Relaxed surfaces of Ba3AlN3 (P21/c)

Miller indices refer to the conventional cell with roughly a = 7.7 Å, b = 6.8 Å, c = 10.8 Å, beta = 94.0°. A slab's termination, or an adsorbate's site, needn't be the most stable one. Unless it was free, the lattice is the bulk crystal's, which may come from another functional.

A (100) slab (4 Al, 12 Ba and 12 N atoms), relaxed in r2SCAN+rVV10:
28
Lattice="6.6392 0 0 0 10.6367 0 0 0 21.4622" pbc="T T F"
Ba 1.379 2.511 7.631
Ba 1.941 7.829 7.631
Ba 4.531 4.465 8.005
Ba 5.428 9.783 8.005
N 3.515 2.09 8.71
N 6.444 7.408 8.71
N 0.946 0.413 8.957
N 2.373 5.731 8.957
Al 2.731 0.607 9.66
Al 0.589 5.925 9.66
N 6.225 4.317 9.859
N 3.733 9.635 9.859
Ba 5.694 1.711 10.491
Ba 4.265 7.029 10.491
Ba 2.374 3.608 10.971
Ba 0.945 8.926 10.971
N 2.906 1.002 11.603
N 0.414 6.32 11.603
Al 6.05 4.711 11.802
Al 3.908 10.03 11.802
N 4.266 4.906 12.505
N 5.693 10.224 12.505
N 0.196 3.229 12.752
N 3.124 8.547 12.752
Ba 1.211 0.854 13.458
Ba 2.109 6.172 13.458
Ba 4.698 2.807 13.831
Ba 5.261 8.126 13.831

A (100) slab with O added as an adsorbate (4 Al, 12 Ba, 12 N and 1 O atoms), relaxed in r2SCAN+rVV10 with the first 14 atoms held:
29
Lattice="6.6392 0 0 0 10.6367 0 0 0 21.4622" pbc="T T F"
Ba 1.379 2.511 6.381
Ba 1.941 7.829 6.381
Ba 4.531 4.465 6.755
Ba 5.428 9.783 6.755
N 3.515 2.09 7.46
N 6.444 7.408 7.46
N 0.946 0.413 7.707
N 2.373 5.731 7.707
Al 2.731 0.607 8.41
Al 0.589 5.925 8.41
N 6.225 4.317 8.609
N 3.733 9.635 8.609
Ba 5.694 1.711 9.241
Ba 4.265 7.029 9.241
Ba 2.455 3.607 9.739
Ba 0.953 8.924 9.739
N 2.937 1.013 10.344
N 0.438 6.316 10.353
Al 6.038 4.755 10.492
Al 3.917 10.031 10.558
N 0.232 3.19 11.306
N 4.329 4.923 11.306
N 5.7 10.197 11.253
N 3.111 8.555 11.512
Ba 1.239 0.843 12.212
Ba 2.089 6.113 12.246
Ba 5.24 8.113 12.589
Ba 4.8 2.89 12.705
O 0.699 3.394 12.733

A (100) slab with O added as an adsorbate (4 Al, 12 Ba, 12 N and 1 O atoms), relaxed in r2SCAN+rVV10 with the first 14 atoms held:
29
Lattice="6.6392 0 0 0 10.6367 0 0 0 21.4622" pbc="T T F"
Ba 1.379 2.511 6.381
Ba 1.941 7.829 6.381
Ba 4.531 4.465 6.755
Ba 5.428 9.783 6.755
N 3.515 2.09 7.46
N 6.444 7.408 7.46
N 0.946 0.413 7.707
N 2.373 5.731 7.707
Al 2.731 0.607 8.41
Al 0.589 5.925 8.41
N 6.225 4.317 8.609
N 3.733 9.635 8.609
Ba 5.694 1.711 9.241
Ba 4.265 7.029 9.241
Ba 2.386 3.607 9.745
Ba 0.915 8.913 9.729
N 2.895 1.006 10.337
N 0.423 6.317 10.345
Al 3.818 10.022 10.515
Al 6.04 4.713 10.564
N 5.673 10.232 11.199
N 4.259 4.931 11.254
N 0.201 3.234 11.522
N 3.087 8.573 11.496
Ba 2.098 6.159 12.201
Ba 1.254 0.866 12.285
O 5.391 0.119 12.604
Ba 4.743 2.81 12.695
Ba 5.181 8.199 12.693

A (100) slab with O added as an adsorbate (4 Al, 12 Ba, 12 N and 1 O atoms), relaxed in r2SCAN+rVV10 with the first 14 atoms held:
29
Lattice="6.6392 0 0 0 10.6367 0 0 0 21.4622" pbc="T T F"
Ba 1.379 2.511 6.381
Ba 1.941 7.829 6.381
Ba 4.531 4.465 6.755
Ba 5.428 9.783 6.755
N 3.515 2.09 7.46
N 6.444 7.408 7.46
N 0.946 0.413 7.707
N 2.373 5.731 7.707
Al 2.731 0.607 8.41
Al 0.589 5.925 8.41
N 6.225 4.317 8.609
N 3.733 9.635 8.609
Ba 5.694 1.711 9.241
Ba 4.265 7.029 9.241
Ba 2.376 3.599 9.743
Ba 1.006 8.914 9.697
N 2.878 0.989 10.358
N 0.397 6.334 10.354
Al 6.058 4.712 10.546
Al 3.909 10.06 10.528
N 4.286 4.906 11.249
N 5.654 10.183 11.201
N 0.203 3.24 11.505
N 3.095 8.531 11.492
Ba 1.203 0.784 12.236
Ba 2.144 6.142 12.236
O 1.81 8.708 12.28
Ba 5.685 8.048 12.458
Ba 4.736 2.849 12.61

A (100) slab with O added as an adsorbate (4 Al, 12 Ba, 12 N and 1 O atoms, net moment 2 μB), relaxed in r2SCAN+rVV10 with the first 14 atoms held:
29
Lattice="6.6392 0 0 0 10.6367 0 0 0 21.4622" pbc="T T F"
Ba 1.379 2.511 6.381
Ba 1.941 7.829 6.381
Ba 4.531 4.465 6.755
Ba 5.428 9.783 6.755
N 3.515 2.09 7.46
N 6.444 7.408 7.46
N 0.946 0.413 7.707
N 2.373 5.731 7.707
Al 2.731 0.607 8.41
Al 0.589 5.925 8.41
N 6.225 4.317 8.609
N 3.733 9.635 8.609
Ba 5.694 1.711 9.241
Ba 4.265 7.029 9.241
Ba 0.968 8.873 9.735
Ba 2.564 3.649 9.863
N 2.825 0.947 10.318
N 0.446 6.352 10.317
Al 6.123 4.712 10.53
Al 3.866 10.036 10.512
N 5.675 10.086 11.084
N 4.423 5.1 11.347
N 0.386 3.323 11.504
N 3.034 8.645 11.531
Ba 1.178 0.959 12.183
Ba 1.941 6.006 12.411
Ba 5.293 7.524 12.522
Ba 5.387 3.847 13.384
O 6.502 5.916 13.813

A (100) slab with S added as an adsorbate (4 Al, 12 Ba, 12 N and 1 S atoms), relaxed in r2SCAN+rVV10 with the first 14 atoms held:
29
Lattice="6.6392 0 0 0 10.6367 0 0 0 21.4622" pbc="T T F"
Ba 1.379 2.511 6.381
Ba 1.941 7.829 6.381
Ba 4.531 4.465 6.755
Ba 5.428 9.783 6.755
N 3.515 2.09 7.46
N 6.444 7.408 7.46
N 0.946 0.413 7.707
N 2.373 5.731 7.707
Al 2.731 0.607 8.41
Al 0.589 5.925 8.41
N 6.225 4.317 8.609
N 3.733 9.635 8.609
Ba 5.694 1.711 9.241
Ba 4.265 7.029 9.241
Ba 0.948 8.901 9.66
Ba 2.388 3.609 9.755
N 2.979 1.038 10.349
N 0.417 6.319 10.353
Al 6.019 4.754 10.523
Al 3.931 10.033 10.54
N 5.726 10.118 11.19
N 4.289 4.954 11.26
N 0.171 3.189 11.394
N 3.068 8.648 11.548
Ba 1.264 0.549 12.192
Ba 2.132 6.262 12.236
Ba 5.25 8.058 12.547
Ba 4.495 2.81 12.622
S 0.823 3.439 13.03
